Relaxed structures: CsTiSeS2

Films of CsTiSeS2 with (100) faces were cut to different thicknesses. Each has the bulk's composition, and bare surfaces. Indices refer to the conventional cell of the ordered crystal (P-1). The in-plane lattice was held at the bulk's, and all atoms relaxed.

CsTiSeS2 (P-1), relaxed in r2SCAN:
{"group": "P-1", "cell": {"a": 6.333, "b": 7.737, "c": 7.938, "alpha": 108.28, "beta": 104.54, "gamma": 109.91}, "sites": [["Cs", "2i", 0.2253, 0.3432, 0.1557], ["S", "2i", 0.1985, 0.2287, 0.6766], ["S", "2i", 0.3574, 0.9344, 0.2617], ["Se", "2i", 0.1974, 0.6476, 0.593], ["Ti", "2i", 0.2259, 0.9392, 0.5053]]}

The (100) surface of CsTiSeS2 (P-1), 5.4 Å film, relaxed in HSE06:
10
Lattice="7.7206 -0.0175 0 -2.4733 7.6519 0 0 0 16.8625" pbc="T T F"
Cs 3.776 3.221 6.835
S 1.313 6.754 6.871
S -0.345 3.513 7.16
Se 5.226 6.753 7.451
Ti -0.343 5.531 7.862
Ti 2.164 6.992 9
Se 4.315 5.752 9.412
S 4.639 1.358 9.703
Cs 0.518 1.649 10.027
S 0.507 5.769 9.992

The (100) surface of CsTiSeS2 (P-1), 5.4 Å film, relaxed in PBEsol:
10
Lattice="7.6284 -0.0036 0 -2.4306 7.3819 0 0 0 16.8625" pbc="T T F"
Cs 3.718 3.027 6.845
S 1.217 6.537 6.869
S -0.463 3.391 7.201
Se 5.024 6.665 7.457
Ti -0.456 5.401 7.951
Ti 2.277 6.69 8.911
Se 4.425 5.423 9.405
S 4.714 1.318 9.662
Cs 0.533 1.682 10.018
S 0.604 5.554 9.994

The (100) surface of CsTiSeS2 (P-1), 5.4 Å film, relaxed in r2SCAN:
10
Lattice="7.7388 -0.0082 0 -2.4701 7.5371 0 0 0 16.8625" pbc="T T F"
Cs 3.735 3.152 6.801
S 1.312 6.656 6.862
S -0.378 3.429 7.165
Se 5.223 6.705 7.457
Ti -0.366 5.458 7.875
Ti 2.206 6.884 8.988
Se 4.355 5.629 9.405
S 4.687 1.376 9.697
S 0.528 5.686 10
Cs 0.575 1.653 10.061

The (100) surface of CsTiSeS2 (P-1), 10.8 Å film, relaxed in HSE06:
20
Lattice="7.7206 -0.0175 0 -2.4733 7.6519 0 0 0 22.2381" pbc="T T F"
S -0.082 3.593 6.603
Cs 3.813 3.044 6.881
Se 5.093 6.385 7.235
S 1.389 6.952 7.377
Ti -0.318 5.461 7.631
Se 4.197 5.955 9.411
Cs 0.423 1.63 9.47
Ti 1.817 6.71 9.672
S 0.087 5.139 9.833
S 3.999 1.219 10.305
S 2.442 6.087 11.933
S 6.353 2.167 12.405
Ti 4.624 0.596 12.566
Se 2.243 1.351 12.827
Cs -1.703 5.694 12.768
Ti 6.759 1.845 14.607
S 5.052 0.354 14.861
Se 1.348 0.921 15.003
Cs 2.627 4.262 15.357
S -1.198 3.731 15.635

The (100) surface of CsTiSeS2 (P-1), 10.8 Å film, relaxed in PBEsol:
20
Lattice="7.6284 -0.0036 0 -2.4306 7.3819 0 0 0 22.2381" pbc="T T F"
S -0.11 3.371 6.662
Cs 3.7 2.922 6.976
Se 4.982 6.198 7.224
S 1.361 6.734 7.409
Ti -0.372 5.265 7.653
Se 4.106 5.735 9.426
Cs 0.455 1.543 9.496
Ti 1.744 6.493 9.692
S -0.006 4.954 9.861
S 3.924 1.279 10.355
S 2.452 5.784 11.883
S 6.383 2.11 12.377
Ti 4.633 0.571 12.546
Cs -1.707 5.524 12.742
Se 2.27 1.329 12.812
Ti 6.748 1.798 14.585
S 5.015 0.329 14.829
Se 1.395 0.866 15.014
Cs 2.676 4.141 15.262
S -1.142 3.696 15.576

The (100) surface of CsTiSeS2 (P-1), 10.8 Å film, relaxed in r2SCAN:
20
Lattice="7.7388 -0.0082 0 -2.4701 7.5371 0 0 0 22.2381" pbc="T T F"
S -0.111 3.467 6.613
Cs 3.757 2.963 6.891
Se 5.084 6.303 7.214
S 1.37 6.839 7.363
Ti -0.355 5.356 7.628
Se 4.185 5.818 9.388
Cs 0.473 1.569 9.496
Ti 1.811 6.605 9.666
S 0.05 5.057 9.842
S 4.037 1.246 10.298
S 2.427 5.961 11.94
S 6.415 2.15 12.396
Ti 4.653 0.602 12.573
Cs -1.747 5.647 12.742
Se 2.279 1.389 12.85
Ti 6.819 1.851 14.61
S 5.095 0.368 14.875
Se 1.38 0.904 15.024
Cs 2.707 4.245 15.347
S -1.163 3.749 15.625

The (100) surface of CsTiSeS2 (P-1), 16.1 Å film, relaxed in HSE06:
30
Lattice="7.7206 -0.0175 0 -2.4733 7.6519 0 0 0 27.6136" pbc="T T F"
S -0.089 3.62 6.589
Cs 3.736 3.125 6.85
Se 5.118 6.457 7.186
S 1.418 6.98 7.322
Ti -0.307 5.507 7.583
Se 4.214 5.979 9.349
Cs 0.295 1.69 9.537
Ti 1.843 6.756 9.615
S 0.094 5.2 9.788
S 4.059 1.253 10.289
S 2.483 6.077 11.854
Ti 4.579 0.555 12.568
Se 2.147 1.241 12.724
S 6.394 1.953 12.744
Cs -1.701 5.566 12.689
S 4.667 0.137 14.869
Se 1.193 0.867 14.889
Cs 2.568 4.194 14.925
Ti 6.483 1.535 15.046
S 6.105 3.665 15.759
S 7.002 0.837 17.324
S 0.773 4.56 17.825
Ti 6.745 2.986 17.999
Cs 3.046 0.417 18.076
Se 4.373 3.763 18.264
Ti 1.174 4.252 20.03
S -0.551 2.779 20.292
Se 3.47 3.285 20.428
Cs 4.852 6.616 20.764
S 0.956 6.14 21.024

The (100) surface of CsTiSeS2 (P-1), 16.1 Å film, relaxed in PBEsol:
30
Lattice="7.6284 -0.0036 0 -2.4306 7.3819 0 0 0 27.6136" pbc="T T F"
S -0.122 3.432 6.681
Cs 3.619 3.038 6.976
Se 5.007 6.312 7.204
S 1.397 6.798 7.364
Ti -0.36 5.354 7.622
Se 4.122 5.797 9.394
Cs 0.312 1.651 9.601
Ti 1.771 6.582 9.644
S -0.009 5.073 9.837
S 3.996 1.354 10.346
S 2.482 5.812 11.822
Ti 4.549 0.56 12.561
Se 2.128 1.221 12.715
Cs -1.715 5.365 12.71
S 6.407 1.896 12.765
S 4.526 0.14 14.849
Se 1.177 0.819 14.899
Cs 2.588 4.057 14.904
Ti 6.384 1.477 15.053
S 6.02 3.606 15.791
S 6.936 0.682 17.267
S 0.882 4.349 17.777
Cs 2.992 0.389 18.013
Ti -0.898 2.84 17.969
Se 4.38 3.621 18.22
Ti 1.234 4.068 19.992
S -0.523 2.624 20.249
Se 3.495 3.106 20.409
Cs 4.883 6.381 20.638
S 0.996 5.99 20.933

The (100) surface of CsTiSeS2 (P-1), 16.1 Å film, relaxed in r2SCAN:
30
Lattice="7.7388 -0.0082 0 -2.4701 7.5371 0 0 0 27.6136" pbc="T T F"
S -0.139 3.505 6.591
Cs 3.697 3.041 6.857
Se 5.1 6.391 7.154
S 1.393 6.879 7.291
Ti -0.355 5.419 7.564
Se 4.193 5.861 9.317
Cs 0.328 1.645 9.553
Ti 1.827 6.663 9.59
S 0.04 5.139 9.782
S 4.083 1.289 10.274
S 2.467 5.949 11.838
Ti 4.588 0.553 12.559
Se 2.155 1.244 12.721
S 6.437 1.923 12.74
Cs -1.751 5.473 12.675
S 4.653 0.149 14.873
Se 1.196 0.836 14.892
Cs 2.632 4.145 14.938
Ti 6.501 1.52 15.054
S 6.153 3.66 15.775
S 7.007 0.784 17.34
S 0.84 4.479 17.831
Ti -0.946 2.954 18.024
Cs 3.022 0.435 18.061
Se 4.426 3.749 18.296
Ti 1.236 4.199 20.049
S -0.512 2.739 20.323
Se 3.52 3.219 20.459
Cs 4.923 6.569 20.757
S 1.02 6.113 21.022

The (100) surface of CsTiSeS2 (P-1), 21.5 Å film, relaxed in HSE06:
40
Lattice="7.7206 -0.0175 0 -2.4733 7.6519 0 0 0 32.9892" pbc="T T F"
S -0.079 3.621 6.572
Cs 3.736 3.09 6.843
Se 5.101 6.44 7.154
S 1.397 6.994 7.299
Ti -0.316 5.508 7.564
Se 4.201 5.981 9.321
Cs 0.314 1.685 9.503
Ti 1.835 6.769 9.589
S 0.084 5.211 9.77
S 4.074 1.274 10.251
S 2.468 6.092 11.835
Ti 4.588 0.577 12.53
Cs -1.748 5.578 12.65
Se 2.163 1.273 12.686
S 6.417 1.968 12.697
S 4.675 0.181 14.834
Se 1.206 0.869 14.843
Ti 6.507 1.569 14.998
Cs 2.444 4.233 15
S 6.178 3.696 15.73
S 7.03 0.83 17.259
Cs 3.043 0.31 17.989
Ti 6.701 2.957 17.991
Se 4.281 3.673 18.146
S 0.813 4.362 18.155
S 6.791 2.558 20.292
Se 3.324 3.27 20.303
Cs 4.762 6.617 20.339
Ti 0.899 3.966 20.459
S 0.546 6.102 21.154
S 1.414 3.269 22.738
S 2.93 6.983 23.219
Ti 1.179 5.426 23.4
Cs 5.173 2.858 23.486
Se -1.187 6.214 23.669
Ti 3.33 6.686 25.425
S 1.617 5.2 25.69
Se 5.634 5.737 25.835
Cs 1.751 1.453 26.146
S 5.567 0.922 26.417

The (100) surface of CsTiSeS2 (P-1), 21.5 Å film, relaxed in PBEsol:
40
Lattice="7.6284 -0.0036 0 -2.4306 7.3819 0 0 0 32.9892" pbc="T T F"
S -0.119 3.38 6.693
Cs 3.655 2.967 6.991
Se 5.008 6.251 7.22
S 1.399 6.745 7.374
Ti -0.355 5.3 7.637
Se 4.121 5.742 9.406
Cs 0.337 1.597 9.595
Ti 1.775 6.54 9.657
S 0.001 5.023 9.85
S 4.011 1.325 10.329
S 2.464 5.803 11.851
Ti 4.563 0.567 12.553
Se 2.153 1.251 12.709
S 6.43 1.901 12.729
Cs -1.742 5.38 12.703
S 4.545 0.195 14.847
Se 1.192 0.831 14.884
Ti 6.416 1.53 15.019
Cs 2.447 4.111 15.013
S 6.102 3.664 15.757
S 6.956 0.727 17.232
Cs 2.983 0.284 17.976
Ti 6.642 2.861 17.97
Se 4.237 3.563 18.106
S 0.884 4.2 18.142
S 6.628 2.49 20.26
Se 3.276 3.143 20.281
Cs 4.741 6.396 20.286
Ti 0.867 3.828 20.436
S 0.535 5.974 21.138
S 1.419 3.07 22.66
S 2.998 6.754 23.139
Ti 1.224 5.237 23.332
Cs 5.093 2.798 23.394
Se -1.122 6.034 23.583
Ti 3.354 6.477 25.352
S 1.6 5.032 25.615
Se 5.619 5.522 25.769
Cs 1.775 1.427 25.998
S 5.549 1.015 26.296

The (100) surface of CsTiSeS2 (P-1), 21.5 Å film, relaxed in r2SCAN:
40
Lattice="7.7388 -0.0082 0 -2.4701 7.5371 0 0 0 32.9892" pbc="T T F"
S -0.14 3.481 6.562
Cs 3.688 3.004 6.822
Se 5.085 6.354 7.122
S 1.373 6.861 7.262
Ti -0.368 5.392 7.539
Se 4.175 5.834 9.285
Cs 0.339 1.616 9.509
Ti 1.813 6.647 9.561
S 0.028 5.119 9.757
S 4.09 1.28 10.228
S 2.443 5.947 11.818
Ti 4.592 0.561 12.516
Cs 5.942 5.466 12.634
Se 2.168 1.262 12.681
S 6.457 1.92 12.678
S 4.664 0.184 14.834
Se 1.205 0.83 14.843
Ti 6.524 1.548 14.992
Cs 2.465 4.181 15
S 6.215 3.691 15.726
S 7.03 0.784 17.264
Cs 3.04 0.302 17.99
Ti 6.72 2.927 17.997
Se 4.301 3.653 18.146
S 0.842 4.299 18.155
S 6.788 2.554 20.311
Se 3.337 3.221 20.308
Cs 4.833 6.546 20.355
Ti 0.914 3.922 20.473
S 0.592 6.073 21.171
S 1.416 3.203 22.761
S 3.007 6.901 23.232
Ti 1.222 5.373 23.428
Cs 5.167 2.867 23.481
Se -1.14 6.186 23.704
Ti 3.403 6.629 25.451
S 1.663 5.16 25.728
Se 5.69 5.658 25.868
Cs 1.818 1.479 26.167
S 5.646 1.002 26.427
